Relaxed point defects in Ba2Ti11O24 (P-1)

Each is one defect in a periodic cell, named by the atoms that it adds and removes. Nearby atoms may have rearranged, and its site needn't be the most stable one. Unless it was free, the lattice is the bulk crystal's, which may come from another functional.

O in place of one Ba atom (Ba3O49Ti22, charge +1, atomic moments summing to 0.9 μB), loosely relaxed in r2SCAN:
74
Lattice="-6.9002 7.6036 0.2035 -0.1335 -7.0175 7.6675 7.926 0.6754 7.6859" pbc="T T T"
O -0.601 1.032 1.559
O -2.452 2.968 2.163
Ti -3.809 6.643 2.283
Ti -1.417 -0.42 2.636
O -2.153 5.844 2.986
O -4.72 5.04 3.084
Ti -0.984 2.499 3.485
O -0.156 -1.153 3.685
O 2.457 -0.248 3.743
O -1.993 0.764 4.092
O 0.586 1.707 4.092
Ti 1.451 -1.894 4.346
Ti 1.902 1.075 5.047
O -4.381 2.369 4.975
O -1.769 3.12 4.968
O 0.581 -3.272 5.312
O 1.105 4.356 5.286
Ba -1.862 -2.024 5.622
Ti -2.655 1.566 5.718
Ba -1.3 5.581 5.7
O 2.832 -2.413 5.827
O -3.854 0.112 6.138
O 3.713 0.204 6.099
O 1.06 -0.411 6.205
Ti -5.012 3.404 6.416
Ti 2.49 3.673 6.391
O 1.451 2.067 6.842
O 6.262 1.285 6.873
O -6.031 1.901 6.904
O -1.268 1.24 6.988
Ti 2.825 -1.01 7.111
O 4.225 2.895 7.197
Ti -4.774 -1.362 7.262
O -3.336 2.772 7.284
O -1.328 -3.556 7.708
Ti 7.88 0.624 7.73
Ti 0.441 0.695 7.735
O -0.907 4.053 7.832
O 2.3 4.802 7.824
O 4.213 -1.492 8.244
Ti 5.745 2.639 8.215
O 1.83 -2.8 8.269
O -3.302 -1.628 8.322
Ti -1.935 2.54 8.462
O 6.919 -0.771 8.605
O -5.376 -0.115 8.648
O 2.135 0.085 8.579
O -0.556 -0.783 8.699
Ti 5.918 -2.448 9.08
Ti -1.564 -2.422 9.18
O 4.724 1.13 9.349
O -0.184 1.725 9.356
O 2.044 -3.157 9.512
O -2.745 1.013 9.469
O 4.899 -3.979 9.817
Ti 3.682 -0.263 9.761
Ba 2.774 3.287 9.914
O 2.504 -2.095 10.3
Ti -1.048 0.237 10.326
O -0.343 -3.042 10.375
O 0.355 4.483 10.366
O 5.22 -1.135 10.583
Ti -0.478 3.074 11.257
O 0.259 -0.517 11.426
O 2.871 0.262 11.416
O 1.122 2.275 11.826
O -1.514 1.423 11.875
Ti 1.762 -1.342 12.019
O 3.047 -4.579 12.56
O 5.718 -3.828 12.553
Ti 2.344 1.485 12.912
Ti 4.719 -5.291 13.212
O 3.315 -1.781 13.288
O 1.465 0.096 13.909

O in place of one Ba atom (Ba3O49Ti22, charge -1, atomic moments summing to 0.8 μB), loosely relaxed in r2SCAN:
74
Lattice="-6.9002 7.6036 0.2035 -0.1335 -7.0175 7.6675 7.926 0.6754 7.6859" pbc="T T T"
O -0.608 1.04 1.6
O -2.464 2.974 2.206
Ti -3.776 6.654 2.304
Ti -1.457 -0.404 2.641
O -2.128 5.854 3.018
O -4.712 5.041 3.063
Ti -0.949 2.495 3.477
O -0.155 -1.143 3.684
O 2.475 -0.238 3.747
O -1.994 0.767 4.113
O 0.602 1.697 4.12
Ti 1.448 -1.923 4.341
O 3.186 2.45 4.923
O -4.374 2.389 5.034
O -1.723 3.133 4.961
Ti 1.926 1.064 5.059
O 0.59 -3.28 5.283
O 1.142 4.381 5.297
Ba -1.83 -1.987 5.648
Ti -2.684 1.61 5.706
Ba -1.231 5.586 5.702
O 2.886 -2.383 5.763
O 3.734 0.214 6.106
O 1.074 -0.411 6.197
O -3.844 0.137 6.188
Ti 2.436 3.698 6.376
Ti -5.053 3.513 6.642
O 6.258 1.29 6.895
O -6.07 1.928 6.917
O 1.455 2.066 6.861
O -1.248 1.245 6.991
Ti 2.855 -1.017 7.094
O 4.211 2.868 7.234
Ti -4.787 -1.356 7.296
O -3.27 2.809 7.254
O -1.384 -3.58 7.73
Ti 0.444 0.689 7.739
O -0.865 4.053 7.839
O 1.401 -2.709 7.89
O 2.309 4.808 7.858
Ti 1.007 8.215 7.938
O 4.189 -1.56 8.237
O -3.297 -1.61 8.349
Ti 5.685 2.563 8.288
O 1.717 -3.855 8.475
Ti -1.909 2.522 8.464
O 6.91 -0.775 8.604
O 2.146 0.063 8.572
O -0.574 -0.781 8.692
O -5.367 -0.083 8.696
Ti 5.926 -2.449 9.082
Ti -1.565 -2.444 9.176
O 4.738 1.085 9.377
O -0.153 1.717 9.361
O -2.738 1.028 9.459
O 4.92 -3.992 9.818
Ti 3.601 -0.396 9.844
Ba 2.771 3.247 9.955
O -0.319 -3.061 10.35
Ti -0.988 0.216 10.356
O 0.368 4.481 10.367
O 2.621 -1.93 10.488
O 5.243 -1.162 10.596
Ti -0.484 3.091 11.277
O 0.288 -0.479 11.424
O 2.894 0.39 11.464
Ti 1.909 -1.311 11.95
O -1.515 1.453 11.892
O 1.104 2.306 11.866
O 5.711 -3.796 12.572
Ti 2.359 1.576 12.975
Ti 4.729 -5.262 13.25
O 3.352 -1.75 13.342
O 1.469 0.151 14.018

O in place of one Ba atom (Ba3O49Ti22, charge -3, atomic moments summing to 0.9 μB), loosely relaxed in r2SCAN:
74
Lattice="-6.9002 7.6036 0.2035 -0.1335 -7.0175 7.6675 7.926 0.6754 7.6859" pbc="T T T"
O -0.6 1.047 1.585
O -2.449 2.986 2.184
Ti -3.828 6.559 2.331
Ti -1.416 -0.446 2.61
O -4.716 5.01 3.072
Ti -0.862 2.444 3.397
O -0.132 -1.19 3.68
O 2.494 -0.266 3.737
O -1.946 0.754 4.01
O 0.673 1.669 4.07
Ti 1.463 -1.956 4.414
O -4.308 2.289 4.83
O -1.608 3.092 4.888
Ti 1.956 1.023 5.082
O 1.127 4.41 5.297
O 0.629 -3.275 5.367
Ti -2.613 1.587 5.623
Ba -1.799 -1.943 5.66
Ba -1.271 5.519 5.719
O -3.955 5.202 5.928
O 1.124 -0.427 6.137
O 3.73 0.202 6.094
O -3.84 0.117 6.174
Ti 2.425 3.699 6.347
Ti 1.928 -3.983 6.661
O -1.201 0.975 6.747
O 1.434 2.089 6.829
O 6.273 1.278 6.899
O -5.999 1.946 6.937
O -3.205 2.809 6.962
Ti 2.748 -1.083 7.184
O 4.205 2.853 7.247
Ti -4.769 -1.336 7.255
O -1.383 -3.564 7.72
Ti 0.299 0.789 7.745
O 1.499 -2.532 7.785
O 2.312 4.806 7.831
Ti 1.037 8.23 7.878
O -1.199 4.008 7.972
O -3.296 -1.614 8.334
O 4.169 -1.516 8.268
Ti 5.701 2.58 8.293
O 6.91 -0.792 8.59
O 2.168 0.118 8.567
O 2.359 -4.251 8.656
O -0.588 -0.763 8.692
O -5.372 -0.114 8.697
Ti -2.786 2.841 8.824
Ti 5.902 -2.452 9.117
Ti -1.522 -2.42 9.174
O 4.739 1.099 9.352
O -0.107 1.68 9.369
O -2.817 1.091 9.461
Ti 3.586 -0.347 9.836
Ba 2.728 3.202 9.919
O 4.829 -3.833 10.083
O -0.266 -3.072 10.299
Ti -0.99 0.28 10.345
O 0.374 4.442 10.348
O 2.591 -1.898 10.493
O 5.237 -1.129 10.614
O -2.265 -1.15 10.658
O 0.243 -0.467 11.431
Ti -0.506 3.13 11.362
O 2.864 0.41 11.455
Ti 1.895 -1.261 11.944
O -1.536 1.482 11.878
O 1.08 2.315 11.895
O 3.062 -4.559 12.593
O 5.742 -3.794 12.673
Ti 2.416 1.669 12.964
Ti 4.683 -5.315 13.297
O 3.356 -1.743 13.317
O 1.47 0.159 14.022

O in place of one Ti atom (Ba4O49Ti21, charge +2, atomic moments summing to 1.7 μB), loosely relaxed in r2SCAN:
74
Lattice="-6.9002 7.6036 0.2035 -0.1335 -7.0175 7.6675 7.926 0.6754 7.6859" pbc="T T T"
Ti -0.064 0.077 0.046
O -0.569 1.096 1.649
O -2.455 2.997 2.185
Ti -3.775 6.472 2.37
Ti -1.442 -0.334 2.625
O -4.699 5.056 3.08
Ti -1.073 2.54 3.491
O -0.154 -1.069 3.706
O 2.465 -0.18 3.738
O -2.003 0.821 4.129
O 0.587 1.772 4.105
Ti 1.403 -1.832 4.356
O 3.276 2.333 4.928
O -4.386 2.385 4.985
O -1.781 3.199 4.99
Ti 1.739 0.998 5.139
O 0.562 -3.259 5.186
O 1.24 4.324 5.238
O 4.289 1.518 5.496
O 2.896 -2.307 5.685
Ba -1.852 -1.918 5.657
Ti -2.697 1.637 5.719
Ba -1.248 5.717 5.736
O 3.748 0.396 5.915
O 1.073 -0.478 6.162
O -3.858 0.17 6.2
Ti -5.076 3.546 6.448
Ti 2.487 3.812 6.55
O 1.47 2.028 6.805
O -1.234 1.266 6.969
O 6.34 1.296 6.966
O -5.99 2.006 6.982
O -3.28 2.813 7.338
Ti 2.538 -1.496 7.353
Ti -4.769 -1.218 7.354
O 3.976 3.004 7.507
O -1.446 -3.612 7.636
O 1.619 -2.955 7.808
Ti 0.496 0.715 7.751
O -0.761 4.159 7.764
O 2.208 4.969 7.902
Ti 5.574 2.543 8.147
O 4.171 -1.54 8.217
Ti -1.7 2.686 8.274
O -3.265 -1.572 8.381
O -0.505 -0.843 8.584
O 2.125 0.001 8.573
O 6.97 -0.728 8.661
O -5.213 0.038 8.761
Ti -1.562 -2.541 9.092
Ti 5.997 -2.327 9.098
O -0.051 1.717 9.283
O 4.749 1.087 9.372
O 4.906 -3.897 9.697
Ba 2.153 -4.474 9.818
Ti 3.629 -0.348 9.81
O -2.587 1.214 9.755
Ba 2.776 3.251 9.985
Ti -0.793 0.023 10.237
O -0.261 -3.151 10.251
O 0.371 4.443 10.329
O 2.663 -1.939 10.543
O -2.163 -1.201 10.647
O 5.263 -1.139 10.564
O -1.917 1.436 11.056
Ti -0.543 3.059 11.159
O 0.336 -0.448 11.513
O 2.877 0.464 11.454
Ti 1.969 -1.318 12.038
O 0.894 2.283 11.993
O 5.72 -3.715 12.478
Ti 2.348 1.549 12.967
O 3.377 -1.73 13.423
O 1.506 0.207 14.05

O in place of one Ti atom (Ba4O49Ti21, charge -2), loosely relaxed in r2SCAN:
74
Lattice="-6.9002 7.6036 0.2035 -0.1335 -7.0175 7.6675 7.926 0.6754 7.6859" pbc="T T T"
O -0.564 1.074 1.545
O -2.446 2.973 2.194
Ti -3.716 6.592 2.213
Ti -1.433 -0.385 2.572
O -4.766 5.053 2.965
O 2.536 -0.23 3.509
Ti -1.033 2.53 3.523
O -0.145 -1.031 3.647
O 0.778 1.8 3.978
O -1.927 0.853 4.095
Ti 1.542 -1.688 4.198
O 2.956 2.456 4.84
O -4.328 2.384 4.952
O -1.693 3.222 4.976
O 0.587 -3.176 5.146
O 1.609 1.752 5.104
O 1.079 4.415 5.336
Ba -1.822 -2.045 5.569
Ti 4.672 1.524 5.663
Ti -2.698 1.593 5.749
O -3.964 5.265 5.744
Ba -1.245 5.686 5.744
O 3.821 0.075 6.233
O -3.779 0.158 6.165
O 1.033 -0.498 6.38
Ti -5.048 3.703 6.377
Ti 2.26 3.585 6.453
O 6.254 1.309 6.861
O -5.996 2.006 6.949
O -1.159 1.294 6.954
Ti 2.651 -1.267 7.173
O 4.155 2.816 7.196
O -3.246 2.789 7.282
O 1.474 2.278 7.51
O -1.399 -3.596 7.672
O 1.752 -2.862 7.702
Ti 0.559 0.655 7.715
Ti -6.992 0.606 7.846
O -0.815 4.102 7.838
O 2.267 4.847 7.864
O -3.264 -1.669 8.249
Ti 5.662 2.591 8.229
O 4.17 -1.593 8.327
Ti -1.761 2.52 8.367
O 6.907 -0.753 8.599
O -5.348 -0.049 8.62
O 2.146 -0.024 8.647
O -0.555 -0.786 8.709
Ti -1.495 -2.424 9.123
Ti 5.919 -2.406 9.094
O -2.724 1.037 9.377
O 4.738 1.086 9.374
O -0.213 1.723 9.473
Ba 2.187 -4.485 9.716
O 4.848 -3.996 9.777
Ti 3.62 -0.392 9.821
Ba 2.66 3.244 9.934
O -0.23 -3.159 10.213
Ti -0.986 0.218 10.363
O 0.266 4.481 10.447
O 2.626 -1.976 10.585
O -2.237 -1.236 10.628
O 5.261 -1.124 10.62
Ti -0.638 3.069 11.322
O 0.283 -0.493 11.434
O 2.875 0.416 11.469
O -1.6 1.37 11.911
Ti 1.908 -1.274 12.029
O 1.026 2.351 11.959
O 5.461 -3.839 12.533
Ti 2.35 1.629 12.93
O 3.328 -1.757 13.342
O 1.488 0.188 13.969
Ti 3.138 -0.74 14.949

O in place of one Ti atom (Ba4O49Ti21, charge -4), loosely relaxed in r2SCAN:
74
Lattice="-6.9002 7.6036 0.2035 -0.1335 -7.0175 7.6675 7.926 0.6754 7.6859" pbc="T T T"
O -0.518 1.04 1.585
O -2.46 2.946 2.164
Ti -3.749 6.557 2.229
Ti -1.462 -0.402 2.577
O -4.768 5.068 3.025
O 2.497 -0.183 3.497
Ti -1.071 2.501 3.564
O -0.168 -1.05 3.665
O -2.013 0.827 4.085
Ti 1.528 -1.643 4.267
O 0.559 1.763 4.302
O -4.344 2.398 4.955
O -1.766 3.231 4.987
O 0.606 -3.146 5.19
O 1.119 4.47 5.241
Ba -1.821 -2.032 5.598
Ti 4.653 1.589 5.575
O 0.839 2.025 5.684
O -3.932 5.243 5.748
Ba -1.212 5.719 5.684
Ti -2.735 1.597 5.763
O 1.098 -0.555 6.243
O 3.882 0.066 6.216
O -3.811 0.16 6.151
Ti 2.279 3.436 6.273
Ti -5.038 3.702 6.45
O 6.314 1.291 6.884
O -5.995 1.995 6.944
O -1.251 1.222 6.977
Ti 2.711 -1.242 7.135
O 4.213 2.853 7.208
O -3.284 2.764 7.289
Ti 0.624 0.842 7.382
O -1.35 -3.609 7.674
O 1.816 -2.877 7.747
O 1.655 2.327 7.685
Ti -6.992 0.609 7.846
O -0.87 4.083 7.815
O 2.249 4.811 7.777
Ti 5.684 2.565 8.208
O -3.284 -1.711 8.265
O 4.197 -1.585 8.31
Ti -1.811 2.501 8.415
O 6.911 -0.774 8.602
O -5.342 -0.088 8.619
O 2.147 -0.028 8.551
O -0.58 -0.853 8.657
Ti -1.493 -2.459 9.124
Ti 5.928 -2.415 9.078
O 4.76 1.07 9.337
O -2.751 1.023 9.383
O -0.232 1.716 9.377
O 4.839 -3.999 9.789
Ti 3.589 -0.386 9.76
Ba 2.726 3.301 9.917
Ba 2.162 -4.532 10.04
O -0.239 -3.211 10.246
Ti -0.955 0.182 10.232
O 0.3 4.457 10.377
O 2.631 -1.944 10.543
O -2.238 -1.237 10.622
O 5.25 -1.142 10.605
Ti -0.575 3.045 11.315
O 0.304 -0.46 11.37
O 2.902 0.455 11.425
O -1.571 1.406 11.851
O 1.085 2.335 11.894
Ti 1.936 -1.227 12.004
O 3.098 -4.491 12.566
O 5.71 -3.837 12.579
Ti 2.378 1.628 12.926
O 3.367 -1.725 13.292
O 1.487 0.181 13.94
Ti 3.093 -0.806 14.94

O in place of one Ti atom (Ba4O49Ti21, charge +3, atomic moments summing to 0.8 μB), loosely relaxed in r2SCAN:
74
Lattice="-6.9002 7.6036 0.2035 -0.1335 -7.0175 7.6675 7.926 0.6754 7.6859" pbc="T T T"
Ti -0.007 0.017 0.05
O -0.572 1.104 1.63
O -2.444 2.996 2.173
Ti -3.777 6.458 2.367
Ti -1.427 -0.344 2.639
O -4.686 5.036 3.074
Ti -1.068 2.557 3.511
O -0.136 -1.06 3.704
O 2.474 -0.197 3.741
O -1.994 0.836 4.114
O 0.592 1.785 4.106
Ti 1.412 -1.868 4.352
O 3.242 2.349 4.965
O -4.383 2.367 4.994
O -1.788 3.206 4.998
Ti 1.727 0.959 5.12
O 0.568 -3.287 5.173
O 1.145 4.388 5.239
Ba -1.837 -1.949 5.61
O 2.886 -2.306 5.696
Ti -2.695 1.632 5.718
O 4.206 1.639 5.713
Ba -1.278 5.745 5.732
O 3.736 0.446 5.981
O 1.066 -0.487 6.171
O -3.837 0.137 6.191
Ti -5.074 3.528 6.457
Ti 2.359 3.817 6.474
O 1.487 2.021 6.794
O -1.224 1.274 6.961
O 6.374 1.302 6.978
O -5.979 1.985 6.99
Ti -4.717 -1.23 7.307
O -3.28 2.8 7.336
Ti 2.518 -1.508 7.371
O 4.004 3.077 7.466
O -1.424 -3.623 7.637
O 1.602 -2.971 7.81
Ti 0.485 0.703 7.758
O -0.751 4.165 7.758
O 2.279 4.895 7.915
O 4.166 -1.542 8.217
Ti 5.723 2.514 8.187
Ti -1.694 2.692 8.264
O -3.244 -1.581 8.364
O -0.501 -0.835 8.587
O 2.129 0.016 8.566
O 6.987 -0.733 8.663
O -5.213 0.007 8.74
Ti -1.539 -2.528 9.112
Ti 5.995 -2.331 9.097
O 4.758 1.098 9.336
O -0.064 1.721 9.28
O 4.913 -3.897 9.694
Ba 2.165 -4.467 9.82
Ti 3.639 -0.337 9.791
O -2.601 1.215 9.769
Ba 2.766 3.222 10.018
Ti -0.815 0.043 10.238
O -0.245 -3.14 10.25
O 0.367 4.452 10.338
O 2.64 -1.926 10.517
O -2.166 -1.207 10.635
O 5.265 -1.126 10.561
O -1.937 1.444 11.08
Ti -0.544 3.056 11.149
O 2.875 0.461 11.447
O 0.318 -0.403 11.516
Ti 1.953 -1.281 11.996
O 0.887 2.289 12.011
O 5.662 -3.738 12.449
Ti 2.329 1.561 12.959
O 3.333 -1.749 13.379
O 1.518 0.19 14.054

O in place of one Ti atom (Ba4O49Ti21, charge +1, atomic moments summing to 0.9 μB), loosely relaxed in r2SCAN:
74
Lattice="-6.9002 7.6036 0.2035 -0.1335 -7.0175 7.6675 7.926 0.6754 7.6859" pbc="T T T"
Ti -0.066 0.079 0.045
O -0.571 1.1 1.653
O -2.473 3.001 2.195
Ti -3.769 6.462 2.371
Ti -1.434 -0.337 2.623
O -4.695 5.048 3.082
Ti -1.09 2.54 3.497
O -0.147 -1.069 3.708
O 2.469 -0.18 3.734
O -2 0.818 4.119
O 0.583 1.771 4.102
Ti 1.411 -1.839 4.362
O 3.25 2.33 4.93
O -4.381 2.368 4.978
O -1.773 3.198 4.996
Ti 1.736 0.994 5.133
O 0.589 -3.266 5.187
O 1.234 4.326 5.234
O 4.28 1.539 5.493
Ba -1.862 -1.995 5.62
Ti -2.706 1.602 5.729
Ba -1.227 5.716 5.716
O 3.761 0.406 5.908
O -3.976 5.296 5.881
O 1.089 -0.499 6.143
O -3.819 0.148 6.219
Ti -5.041 3.532 6.445
Ti 2.478 3.822 6.547
O 1.47 2.015 6.799
O -1.222 1.242 6.947
O 6.333 1.299 6.977
O -5.981 2.021 6.996
Ti 2.562 -1.499 7.347
Ti -4.759 -1.194 7.339
O -3.254 2.801 7.332
O 3.971 3.015 7.508
O -1.443 -3.609 7.655
Ti 0.484 0.683 7.731
O 1.649 -2.964 7.805
O -0.715 4.149 7.769
O 2.206 4.974 7.899
O 4.191 -1.537 8.195
Ti 5.571 2.554 8.155
Ti -1.658 2.683 8.276
O -3.272 -1.579 8.389
O -0.507 -0.855 8.595
O 2.133 -0.014 8.56
O 6.982 -0.719 8.662
O -5.205 0.047 8.762
Ti -1.56 -2.537 9.111
Ti 6.018 -2.337 9.122
O -0.045 1.68 9.236
O 4.742 1.098 9.365
O 4.902 -3.899 9.661
Ba 2.153 -4.487 9.815
Ti 3.632 -0.339 9.811
O -2.585 1.213 9.76
Ba 2.704 3.254 9.992
Ti -0.78 0.054 10.24
O -0.258 -3.158 10.256
O 0.338 4.501 10.402
O 2.663 -1.956 10.525
O -2.155 -1.189 10.648
O 5.258 -1.124 10.556
O -1.929 1.437 11.069
Ti -0.665 3.16 11.329
O 0.344 -0.451 11.509
O 2.901 0.433 11.454
Ti 1.98 -1.323 12.018
O 0.92 2.255 11.978
O 5.61 -3.636 12.444
Ti 2.273 1.587 12.929
O 3.363 -1.72 13.421
O 1.501 0.22 14.058

O in place of one Ti atom (Ba4O49Ti21, charge -1, atomic moments summing to 0.9 μB), loosely relaxed in r2SCAN:
74
Lattice="-6.9002 7.6036 0.2035 -0.1335 -7.0175 7.6675 7.926 0.6754 7.6859" pbc="T T T"
O -0.593 1.101 1.579
O -2.542 3.006 2.182
Ti -3.701 6.594 2.248
Ti -1.428 -0.395 2.571
O -4.747 5.054 2.972
Ti -1.219 2.52 3.417
O 2.538 -0.214 3.524
O -0.123 -1.013 3.649
O -1.936 0.83 4.1
O 0.831 1.796 4.081
Ti 1.549 -1.702 4.204
O 2.901 2.372 4.825
O -1.753 3.203 4.942
O 1.676 1.605 5.031
O -4.342 2.373 4.953
O 0.593 -3.18 5.126
O 1.128 4.377 5.343
Ba -1.806 -2.056 5.562
Ti 4.699 1.495 5.665
O -3.962 5.259 5.747
Ba -1.237 5.645 5.733
Ti -2.692 1.606 5.762
O 3.825 0.061 6.224
O -3.793 0.156 6.178
O 1.039 -0.498 6.363
Ti -5.047 3.701 6.368
Ti 2.34 3.707 6.55
O -1.162 1.28 6.946
O 6.245 1.312 6.874
O -6.008 2.013 6.964
Ti 2.662 -1.274 7.175
O 4.145 2.821 7.172
Ti -4.727 -1.318 7.26
O -3.243 2.784 7.284
O 1.462 2.288 7.379
O -1.423 -3.601 7.69
O 1.738 -2.856 7.689
Ti 0.575 0.666 7.696
O -0.809 4.094 7.847
Ti -6.971 0.606 7.856
O 2.295 4.917 7.913
Ti 5.642 2.574 8.214
O -3.23 -1.64 8.25
O 4.167 -1.59 8.331
Ti -1.748 2.51 8.375
O 6.914 -0.744 8.615
O -5.329 -0.018 8.643
O 2.156 -0.004 8.631
O -0.527 -0.803 8.709
Ti -1.469 -2.389 9.108
Ti 5.91 -2.402 9.093
O -2.699 1.03 9.388
O 4.728 1.097 9.372
O -0.182 1.72 9.451
Ba 2.176 -4.469 9.658
O 4.84 -4.002 9.769
Ti 3.621 -0.379 9.83
Ba 2.615 3.25 9.95
O -0.262 -3.232 10.235
Ti -0.968 0.229 10.365
O 0.248 4.495 10.463
O 2.625 -1.98 10.576
O -2.21 -1.238 10.626
O 5.257 -1.12 10.623
Ti -0.659 3.081 11.323
O 0.291 -0.508 11.441
O 2.866 0.414 11.476
O -1.585 1.361 11.909
Ti 1.911 -1.295 12.025
O 1.005 2.356 11.97
O 5.425 -3.84 12.527
Ti 2.333 1.629 12.924
O 3.342 -1.743 13.376
O 1.477 0.203 13.992

O in place of one Ti atom (Ba4O49Ti21, charge -3, atomic moments summing to 0.9 μB), loosely relaxed in r2SCAN:
74
Lattice="-6.9002 7.6036 0.2035 -0.1335 -7.0175 7.6675 7.926 0.6754 7.6859" pbc="T T T"
O -0.555 1.069 1.57
O -2.527 2.975 2.143
Ti -3.745 6.59 2.22
Ti -1.42 -0.4 2.57
O -4.755 5.048 2.998
O 2.504 -0.19 3.502
Ti -1.214 2.528 3.451
O -0.14 -1.027 3.668
O 0.617 1.817 4.016
O -1.976 0.833 4.097
Ti 1.554 -1.681 4.231
O -4.332 2.4 4.966
O -1.786 3.234 4.951
O 0.603 -3.141 5.187
O 0.729 1.99 5.317
O 1.122 4.435 5.286
Ba -1.816 -2.022 5.573
Ti 4.633 1.587 5.576
Ba -1.211 5.681 5.724
Ti -2.706 1.608 5.779
O -3.94 5.268 5.753
O 3.871 0.06 6.234
O -3.79 0.175 6.159
O 1.075 -0.488 6.33
Ti 2.307 3.415 6.282
Ti -5.039 3.72 6.441
O 6.31 1.288 6.878
O -1.214 1.251 6.999
O -5.984 2.003 6.964
Ti 2.728 -1.217 7.148
O 4.181 2.814 7.209
O -3.257 2.793 7.304
O 1.528 2.225 7.492
O -1.383 -3.594 7.675
O 1.801 -2.853 7.735
Ti 0.562 0.661 7.659
Ti -6.98 0.612 7.836
O -0.827 4.084 7.835
O 2.279 4.773 7.795
Ti 5.688 2.553 8.18
O -3.267 -1.677 8.262
O 4.205 -1.591 8.329
Ti -1.777 2.511 8.405
O 6.925 -0.768 8.615
O -5.343 -0.082 8.627
O 2.159 -0.037 8.63
O -0.55 -0.81 8.683
Ti -1.506 -2.402 9.1
Ti 5.944 -2.418 9.101
O -2.737 1.039 9.395
O 4.759 1.073 9.356
O -0.203 1.701 9.442
O 4.874 -3.995 9.801
Ti 3.634 -0.398 9.813
Ba 2.214 -4.467 9.893
Ba 2.673 3.247 9.882
O -0.288 -3.197 10.229
Ti -0.986 0.213 10.353
O 0.32 4.471 10.411
O 2.639 -1.955 10.578
O -2.239 -1.23 10.627
O 5.275 -1.14 10.622
Ti -0.556 3.062 11.334
O 0.299 -0.485 11.414
O 2.908 0.436 11.455
O -1.568 1.392 11.866
O 1.089 2.33 11.923
Ti 1.939 -1.245 12.034
O 3.072 -4.522 12.56
O 5.686 -3.846 12.594
Ti 2.404 1.629 12.942
O 3.373 -1.729 13.312
O 1.498 0.175 13.961
Ti 3.088 -0.818 14.957

Ba in place of one O atom (Ba5O47Ti22, charge +4), loosely relaxed in r2SCAN:
74
Lattice="-6.9002 7.6036 0.2035 -0.1335 -7.0175 7.6675 7.926 0.6754 7.6859" pbc="T T T"
O -0.648 1.127 1.672
O -2.491 3.005 2.31
Ti -3.685 6.631 2.361
Ti -1.368 -0.452 2.595
O -4.678 5.049 2.922
O -2.088 5.894 3.139
Ti -1.029 2.341 3.601
O -0.121 -1.133 3.675
O 2.443 -0.193 3.713
O -1.975 0.742 4.149
Ti 1.504 -1.954 4.205
O 0.633 1.727 4.152
O 3.093 2.482 4.951
O 0.619 -3.354 5.062
O -4.379 2.175 5.05
O -1.722 3.068 5.081
O 1.392 4.489 5.1
Ti 1.906 0.912 5.157
Ti 4.737 1.655 5.678
O -3.963 5.199 5.74
Ti -2.692 1.585 5.761
Ba -1.22 5.718 5.844
Ba -1.221 -1.673 6.087
O -3.833 -0.185 6.109
O 3.654 0.228 6.069
O 1.064 -0.467 6.199
Ti -5.056 3.539 6.423
Ti 2.242 3.474 6.454
O 6.213 1.365 6.932
O 1.322 2.035 6.924
O 0.832 -5.441 7.011
Ti 2.663 -1.408 7.145
O -1.27 1.118 7.054
O 4.104 2.898 7.222
O -3.273 2.752 7.317
Ti -4.817 -1.036 7.471
O 2.523 4.946 7.522
Ti -0.173 -6.848 7.653
O 1.656 -2.853 7.665
O -1.468 -3.523 7.837
O -0.731 4.041 7.809
Ti 0.411 0.578 7.948
O 4.226 -1.547 8.133
Ti 5.609 2.613 8.308
O -3.239 -1.511 8.449
Ti -1.754 2.589 8.375
O 2.141 0.018 8.498
O 6.965 -0.722 8.623
O -0.492 -0.844 8.841
O -5.309 0.121 8.806
Ti -1.751 -2.456 9.295
O 4.72 1.158 9.306
Ti -0.893 5.209 9.26
O -0.116 1.717 9.375
O -2.716 1.086 9.524
Ba 2.061 -4.692 9.585
Ti 3.633 -0.277 9.622
O 4.927 -3.95 9.791
Ba 2.695 3.271 9.949
O 2.532 -1.999 10.282
O -0.257 -3.127 10.394
O 0.374 4.535 10.379
O 5.229 -1.132 10.472
Ti -1.106 0.401 10.455
Ti 0.952 -1.889 11.075
O 2.96 0.434 11.267
Ti -0.485 3.217 11.407
O 0.252 -0.285 11.511
O -1.562 1.563 11.911
O 1.066 2.329 11.924
Ba 3.914 -1.959 12.387
O 5.701 -3.701 12.671
Ti 2.345 1.338 12.715
O 1.498 0.3 14.131
